Relaxed crystal structures

MoMn (Cmme), relaxed in r2SCAN:
{"group": "Cmme", "cell": {"a": 3.142, "b": 4.354, "c": 8.853}, "sites": [["Mo", "4g", 0, 0.25, 0.1261], ["Mn", "4g", 0, 0.25, 0.6256]]}

MoMn (Fd-3m), relaxed in r2SCAN:
{"group": "Fd-3m", "origin": 1, "cell": {"a": 6.145}, "sites": [["Mo", "8a", 0, 0, 0], ["Mn", "8b", 0.5, 0.5, 0.5]]}

MoMn (Fd-3m), relaxed in PBEsol:
{"group": "Fd-3m", "origin": 1, "cell": {"a": 5.961}, "sites": [["Mo", "8a", 0, 0, 0], ["Mn", "8b", 0.5, 0.5, 0.5]]}

MoFe (R-3m), relaxed in r2SCAN:
{"group": "R-3m", "cell": {"a": 4.808, "c": 52.518}, "sites": [["Fe", "3a", 0, 0, 0], ["Mo", "3b", 0, 0, 0.5], ["Fe", "18h", 0.1681, 0.8319, 0.0377], ["Fe", "18h", 0.1688, 0.8312, 0.5397], ["Mo", "6c", 0, 0, 0.3251], ["Mo", "6c", 0, 0, 0.2736], ["Mo", "6c", 0, 0, 0.0824], ["Mo", "6c", 0, 0, 0.174], ["Mo", "6c", 0, 0, 0.2274], ["Mo", "6c", 0, 0, 0.4153]]}

MoCo (Cmme), relaxed in r2SCAN:
{"group": "Cmme", "cell": {"a": 3.103, "b": 4.175, "c": 8.382}, "sites": [["Mo", "4g", 0, 0.25, 0.1372], ["Co", "4g", 0, 0.25, 0.6109]]}

MoCo (P4/mmm), relaxed in r2SCAN:
{"group": "P4/mmm", "cell": {"a": 2.687, "c": 3.641}, "sites": [["Mo", "1a", 0, 0, 0], ["Co", "1d", 0.5, 0.5, 0.5]]}

MoCo (P21/m), relaxed in r2SCAN:
{"group": "P2_1/m", "cell": {"a": 2.602, "b": 4.323, "c": 9.61, "beta": 96.14}, "sites": [["Mo", "2e", 0.1032, 0.25, 0.2079], ["Mo", "2e", 0.6369, 0.25, 0.9284], ["Co", "2e", 0.189, 0.25, 0.6693], ["Co", "2e", 0.6271, 0.25, 0.4521]]}

MoCo (P21/m), relaxed in PBEsol:
{"group": "P2_1/m", "cell": {"a": 2.599, "b": 4.171, "c": 9.468, "beta": 94.88}, "sites": [["Mo", "2e", 0.1273, 0.25, 0.2246], ["Mo", "2e", 0.6371, 0.25, 0.9315], ["Co", "2e", 0.288, 0.25, 0.6798], ["Co", "2e", 0.7274, 0.25, 0.4686]]}

MoNi (P4/nmm), relaxed in r2SCAN:
{"group": "P4/nmm", "origin": 2, "cell": {"a": 2.611, "c": 7.634}, "sites": [["Mo", "2c", 0.25, 0.25, 0.1521], ["Ni", "2c", 0.25, 0.25, 0.6095]]}
